Relaxed point defects in Si4V4Re2O25 (P-1)

Each is one defect in a periodic cell, named by the atoms that it adds and removes. Nearby atoms may have rearranged, and its site needn't be the most stable one. Unless it was free, the lattice is the bulk crystal's, which may come from another functional.

F in place of one O atom (FO49Re4Si8V8, charge +1), loosely relaxed in r2SCAN+rVV10:
70
Lattice="2.3412 -3.0076 9.8537 9.194 -5.4465 -1.6852 9.2472 5.5418 -1.9521" pbc="T T T"
O 15.765 -0.149 -2.712
O 10.775 2.828 -2.089
O 9.229 -0.093 -1.777
O 13.456 -1.634 -1.607
V 12.545 -0.112 -1.469
O 7.775 -2.84 -1.318
O 13.607 1.24 -1.102
O 6.479 0.001 -0.786
Si 14.218 -2.651 -0.607
O 11.311 -0.167 -0.185
Si 9.66 -0.071 -0.242
Si 9.621 -5.535 -0.119
O 0.073 0.009 0.013
V 8.137 2.687 -0.041
V 8.114 -2.795 0.242
O 9.039 4.144 0.33
O 16.013 -0.043 0.471
O 9.137 1.305 0.451
O 9.074 -1.346 0.576
O 9.096 -4.204 0.658
O 4.328 -1.627 0.742
V 3.427 -0.1 0.659
O 13.933 -1.982 0.909
O 6.6 2.701 0.851
O 4.343 1.344 1.132
O 6.616 -2.891 1.187
Si 5.029 -2.927 1.361
O 2.049 -0.182 1.735
O 12.181 -3.648 2.01
O 16.305 -3.346 2.113
O 6.726 -0.153 2.212
Re 12.858 -2.146 2.365
O 13.253 0.023 2.372
Re 13.136 1.786 2.455
O 11.509 2.25 2.544
F 11.266 -1.38 2.928
O 4.712 -2.933 3.008
O 16.123 -0.407 3.342
O 9.192 0.291 3.446
O 9.301 -5.899 3.58
Re 7.501 0.436 3.621
O 13.85 -2.469 3.688
Re 7.735 -5.253 3.8
O 7.846 -3.549 3.952
O 18.841 -2.89 4.528
Si 15.88 -0.168 4.957
O 6.877 -0.534 5.076
O 14.175 -5.644 5.165
O 16.398 -4.179 5.244
O 14.295 -0.233 5.241
O 11.668 -4.317 5.735
V 17.512 -2.885 5.684
O 11.852 1.144 5.687
O 11.821 -7.202 5.825
O 4.679 -3.217 5.812
O 11.836 -1.686 5.816
O 16.66 -1.328 5.757
V 12.696 -5.704 6.142
V 12.8 -0.258 6.198
O 9.548 -2.864 6.43
Si 11.275 2.51 6.364
Si 11.174 -2.987 6.536
Si 6.581 -0.2 6.667
O 14.205 -2.868 6.964
O 7.216 -4.248 7.243
V 8.225 -2.85 7.592
O 7.304 -1.33 7.557
O 13.057 -5.634 7.698
O 10.206 -0.391 8.237
O 5.235 -2.935 9.018

F in place of one O atom (FO49Re4Si8V8, charge -1), loosely relaxed in r2SCAN+rVV10:
70
Lattice="2.3412 -3.0076 9.8537 9.194 -5.4465 -1.6852 9.2472 5.5418 -1.9521" pbc="T T T"
O 15.768 0.058 -2.609
O 10.541 -2.616 -1.939
O 7.706 -2.812 -1.446
V 12.559 0.061 -1.195
O 13.446 -1.444 -1.099
O 6.503 -0.157 -0.932
O 13.549 1.479 -0.841
Si 14.185 -2.702 -0.39
Si 9.578 0.043 -0.262
Si 9.587 -5.492 -0.137
O 11.197 0.043 -0.077
V 8.054 2.782 -0.056
V 8.06 -2.738 0.115
O 4.284 -1.521 0.375
O 15.864 -0.166 0.359
V 3.306 -0.034 0.43
O 9.007 4.213 0.356
O 8.976 -1.278 0.457
O 8.986 1.37 0.458
O 9.038 -4.137 0.577
O 4.253 1.383 0.79
O 6.515 2.729 0.753
O 6.577 -2.731 1.072
O 14.129 -2.601 1.21
Si 4.991 -2.621 1.317
O 2.02 -0.152 1.63
F 11.854 -3.41 1.707
Re 16.681 0.297 1.79
O 6.472 0.14 2.107
O 13.479 0.874 2.234
Re 13.504 -3.814 2.614
O 11.646 2.875 2.692
O 4.732 -2.174 2.878
O 16.049 -0.617 3.272
O 9.107 -5.527 3.543
O 8.831 -0.217 3.483
Re 7.288 0.545 3.569
O 7.633 2.227 3.6
O 7.202 -3.557 3.971
O 14.297 -3.161 3.982
Re 4.064 -2.975 4.418
O 18.758 -2.802 4.575
O 3.949 -0.027 4.587
Si 15.766 -0.252 4.852
O 6.727 -0.376 5.142
O 14.176 -0.181 5.074
O 16.548 -4.293 5.49
O 14.29 -5.619 5.585
O 11.724 1.225 5.6
O 11.773 -1.643 5.705
O 11.784 -4.284 5.783
V 17.471 -2.847 5.781
O 16.472 -1.379 5.755
O 11.766 -7.119 5.891
O 4.92 -2.596 5.854
V 12.7 -0.184 6.042
V 12.711 -5.689 6.322
O 9.57 -2.946 6.309
Si 11.194 2.567 6.357
Si 11.194 -2.945 6.48
Si 6.612 -0.221 6.745
O 7.194 -4.352 7.066
O 14.321 -2.833 7.171
V 8.233 -2.981 7.457
O 7.366 -1.457 7.468
O 13.064 -0.119 7.598
O 11.584 2.504 7.902
O 11.568 -2.927 8.031
O 10.173 -0.285 8.209
O 4.999 -2.868 8.829

F in place of one O atom (FO49Re4Si8V8, atomic moments summing to 0.9 μB), loosely relaxed in r2SCAN+rVV10:
70
Lattice="2.3412 -3.0076 9.8537 9.194 -5.4465 -1.6852 9.2472 5.5418 -1.9521" pbc="T T T"
O 15.738 -0.011 -2.623
O 9.242 5.521 -1.95
O 7.757 2.697 -1.551
O 7.725 -2.834 -1.457
V 12.566 -0.011 -1.253
O 13.48 -1.52 -1.202
O 6.494 -0.11 -0.908
O 13.563 1.395 -0.895
Si 14.2 -2.742 -0.431
Si 9.599 0.016 -0.279
Si 9.583 -5.49 -0.137
O 11.222 -0.023 -0.118
V 8.076 2.76 0.018
V 8.05 -2.749 0.11
O 4.244 -1.576 0.387
O 8.98 -1.297 0.442
O 15.905 -0.176 0.408
V 3.31 -0.065 0.435
O 9.035 4.202 0.361
O 9.035 1.344 0.47
O 9.036 -4.14 0.589
O 4.334 1.308 0.792
O 6.586 2.699 0.947
O 6.556 -2.748 1.056
O 13.97 -2.598 1.175
Si 4.968 -2.693 1.295
O 2.023 -0.096 1.641
F 11.575 -2.494 2.177
O 6.693 -0.002 2.213
O 13.536 0.644 2.226
O 12.947 -5.095 2.583
O 11.634 2.626 2.634
Re 13.157 -3.406 2.672
O 4.674 -2.303 2.872
O 16.094 -0.598 3.314
O 9.201 -0.401 3.387
O 9.139 -5.437 3.583
Re 7.658 0.307 3.599
Re 7.458 -5.204 3.783
O 7.843 2.005 3.753
O 7.172 -3.519 3.985
O 14.025 -2.903 4.047
Re 4.056 -3.206 4.373
O 18.749 -2.802 4.581
Si 15.789 -0.22 4.893
O 6.797 -0.389 5.086
O 14.2 -0.151 5.119
O 14.208 -5.627 5.335
O 16.457 -4.24 5.406
O 11.717 1.226 5.61
O 11.75 -4.265 5.735
O 11.778 -1.632 5.701
V 17.451 -2.842 5.772
O 4.881 -2.708 5.79
O 16.492 -1.349 5.802
O 11.745 -7.118 5.874
V 12.703 -0.173 6.059
V 12.695 -5.68 6.234
O 9.556 -2.901 6.324
Si 11.186 2.57 6.36
Si 11.183 -2.93 6.472
Si 6.587 -0.206 6.71
O 7.208 -4.315 7.096
O 14.315 -2.872 7.123
V 8.226 -2.934 7.48
O 7.324 -1.413 7.476
O 13.027 -0.118 7.624
O 12.98 -5.606 7.807
O 11.57 -2.941 8.02
O 5.01 -2.886 8.835

F in place of one O atom (FO49Re4Si8V8, charge +1), loosely relaxed in HSE06:
70
Lattice="2.3412 -3.0076 9.8537 9.194 -5.4465 -1.6852 9.2472 5.5418 -1.9521" pbc="T T T"
O 15.696 -0.133 -2.763
O 10.781 2.834 -2.15
O 9.234 -0.073 -1.778
O 13.466 -1.605 -1.53
O 7.832 2.626 -1.54
V 12.576 -0.079 -1.441
O 7.777 -2.818 -1.284
O 13.626 1.278 -1.09
O 6.394 0.019 -0.826
Si 14.235 -2.639 -0.559
O 11.321 -0.12 -0.195
Si 9.672 -0.049 -0.248
Si 9.625 -5.527 -0.134
O 0.06 0.001 0.003
V 8.141 2.7 0.005
V 8.136 -2.777 0.249
O 9.052 4.154 0.319
O 16.094 -0.074 0.463
O 9.138 1.314 0.454
O 9.105 -4.192 0.631
O 9.11 -1.341 0.553
V 3.449 -0.084 0.696
O 4.341 -1.599 0.834
O 6.616 2.734 0.905
O 13.942 -2.01 0.972
O 4.36 1.358 1.149
O 6.644 -2.855 1.191
Si 5.063 -2.907 1.389
O 2.05 -0.164 1.724
O 12.09 -3.59 1.967
O 16.42 -3.299 2.183
O 6.844 -0.042 2.207
Re 12.811 -2.137 2.373
O 13.239 0.023 2.35
Re 13.135 1.773 2.438
O 11.527 2.266 2.461
F 11.252 -1.341 2.935
O 4.781 -2.96 3.04
O 16.069 -0.375 3.299
O 9.237 0.263 3.596
O 9.294 -6.123 3.661
O 13.753 -2.538 3.692
Re 7.556 0.485 3.658
Re 7.798 -5.337 3.797
O 8.056 -3.663 3.931
O 18.822 -2.93 4.525
Si 15.853 -0.176 4.917
O 6.798 -0.496 5.027
O 14.121 -5.656 5.126
O 16.361 -4.207 5.237
O 14.274 -0.252 5.212
V 17.473 -2.909 5.639
O 11.645 -4.314 5.744
O 16.645 -1.352 5.667
O 11.838 1.141 5.686
O 11.777 -7.202 5.83
O 4.628 -3.235 5.805
O 11.82 -1.684 5.827
V 12.657 -5.711 6.11
V 12.786 -0.258 6.163
O 9.536 -2.867 6.447
Si 11.252 2.499 6.359
Si 11.157 -2.983 6.541
Si 6.524 -0.208 6.627
O 14.262 -2.866 6.999
O 7.201 -4.271 7.224
O 7.256 -1.36 7.471
O 13.054 -5.65 7.634
V 8.184 -2.861 7.556
O 5.293 -2.946 9.063

F in place of one O atom (FO49Re4Si8V8, atomic moments summing to 0.9 μB), loosely relaxed in HSE06:
70
Lattice="2.3412 -3.0076 9.8537 9.194 -5.4465 -1.6852 9.2472 5.5418 -1.9521" pbc="T T T"
O 15.663 -0.009 -2.67
O 7.753 2.707 -1.517
O 7.706 -2.819 -1.387
V 12.589 -0.008 -1.228
O 13.489 -1.51 -1.142
O 6.422 -0.078 -0.94
O 13.577 1.396 -0.884
Si 14.23 -2.736 -0.412
Si 9.603 0.025 -0.287
Si 9.594 -5.478 -0.147
O 11.222 -0.005 -0.138
V 8.093 2.771 0.024
V 8.058 -2.738 0.15
O 9.053 4.207 0.337
O 8.988 -1.285 0.436
O 16.034 -0.086 0.417
O 4.256 -1.567 0.477
V 3.346 -0.056 0.474
O 9.045 1.355 0.451
O 9.042 -4.134 0.581
O 4.358 1.322 0.81
O 6.608 2.726 0.948
O 6.573 -2.746 1.093
O 14.035 -2.61 1.194
Si 4.988 -2.707 1.341
O 2.028 -0.073 1.629
F 11.639 -2.328 2.193
O 6.756 -0.038 2.217
O 13.305 0.627 2.205
Re 13.172 2.313 2.413
O 12.854 -4.995 2.561
O 11.533 2.722 2.556
Re 13.146 -3.335 2.668
O 4.7 -2.369 2.928
O 16.068 -0.543 3.272
O 9.194 -0.512 3.482
Re 7.688 0.256 3.61
O 9.238 -5.563 3.672
Re 7.588 -5.194 3.802
O 7.929 1.931 3.759
O 7.415 -3.513 4.025
O 14.027 -2.886 4.038
O 18.736 -2.828 4.586
Si 15.768 -0.215 4.858
O 6.739 -0.377 5.055
O 14.182 -0.164 5.09
O 14.176 -5.655 5.304
O 16.429 -4.259 5.381
O 11.705 1.221 5.612
O 11.731 -4.27 5.745
V 17.414 -2.86 5.732
O 11.762 -1.636 5.707
O 16.483 -1.362 5.723
O 4.749 -2.805 5.789
O 11.717 -7.123 5.882
V 12.69 -0.179 6.021
V 12.671 -5.689 6.203
O 9.547 -2.915 6.339
Si 11.169 2.561 6.36
Si 11.17 -2.934 6.475
Si 6.55 -0.211 6.678
O 7.19 -4.323 7.097
O 14.379 -2.892 7.153
O 7.304 -1.426 7.399
V 8.196 -2.937 7.452
O 13.036 -0.124 7.559
O 12.986 -5.618 7.748
O 11.581 2.521 7.898
O 11.565 -2.942 8.017
O 5.087 -2.903 8.878

F in place of one O atom (FO49Re4Si8V8, charge -1), loosely relaxed in HSE06:
70
Lattice="2.3412 -3.0076 9.8537 9.194 -5.4465 -1.6852 9.2472 5.5418 -1.9521" pbc="T T T"
O 15.689 0.065 -2.666
O 7.789 2.727 -1.578
O 7.687 -2.802 -1.383
V 12.578 0.055 -1.183
O 13.476 -1.427 -1.086
O 6.446 -0.135 -0.953
O 13.556 1.48 -0.856
Si 14.204 -2.67 -0.327
Si 9.585 0.043 -0.275
Si 9.591 -5.479 -0.14
O 11.198 0.047 -0.102
V 8.058 2.786 -0.018
V 8.055 -2.73 0.153
O 9.026 4.212 0.336
O 8.984 -1.277 0.442
O 16.011 -0.049 0.373
O 8.989 1.364 0.448
O 4.291 -1.491 0.466
V 3.343 0.004 0.488
O 9.018 -4.137 0.574
O 4.31 1.403 0.825
O 6.553 2.767 0.835
O 6.579 -2.713 1.111
O 14.119 -2.545 1.245
Si 4.992 -2.631 1.354
F 11.735 -3.104 1.637
O 2.02 -0.099 1.634
O 6.694 0.036 2.236
O 13.222 0.84 2.219
Re 13.28 -3.667 2.634
O 11.496 2.931 2.604
O 12.879 -5.314 2.863
O 4.708 -2.247 2.927
O 16.04 -0.539 3.221
O 9.131 -0.38 3.449
O 9.217 -5.633 3.624
Re 7.607 0.346 3.637
Re 7.582 -5.203 3.76
O 7.856 2.018 3.794
O 14.223 -3.121 3.944
O 7.475 -3.517 4.001
Re 3.887 -3.018 4.394
O 18.744 -2.822 4.58
Si 15.735 -0.248 4.807
O 14.149 -0.18 5.03
O 6.784 -0.409 5.104
O 16.53 -4.321 5.449
O 14.264 -5.667 5.494
O 11.693 1.22 5.6
V 17.428 -2.859 5.733
O 11.737 -1.646 5.696
O 16.444 -1.4 5.668
O 11.758 -4.293 5.786
O 4.743 -2.663 5.82
O 11.73 -7.124 5.896
V 12.673 -0.193 5.984
V 12.689 -5.699 6.258
O 9.557 -2.97 6.322
Si 11.175 2.559 6.362
Si 11.178 -2.951 6.475
Si 6.595 -0.236 6.729
O 7.178 -4.369 7.077
O 14.371 -2.853 7.193
V 8.211 -3.001 7.44
O 7.355 -1.485 7.39
O 13.049 -0.134 7.514
O 12.901 -5.631 7.822
O 11.581 2.51 7.9
O 11.561 -2.927 8.022
O 5.074 -2.858 8.892
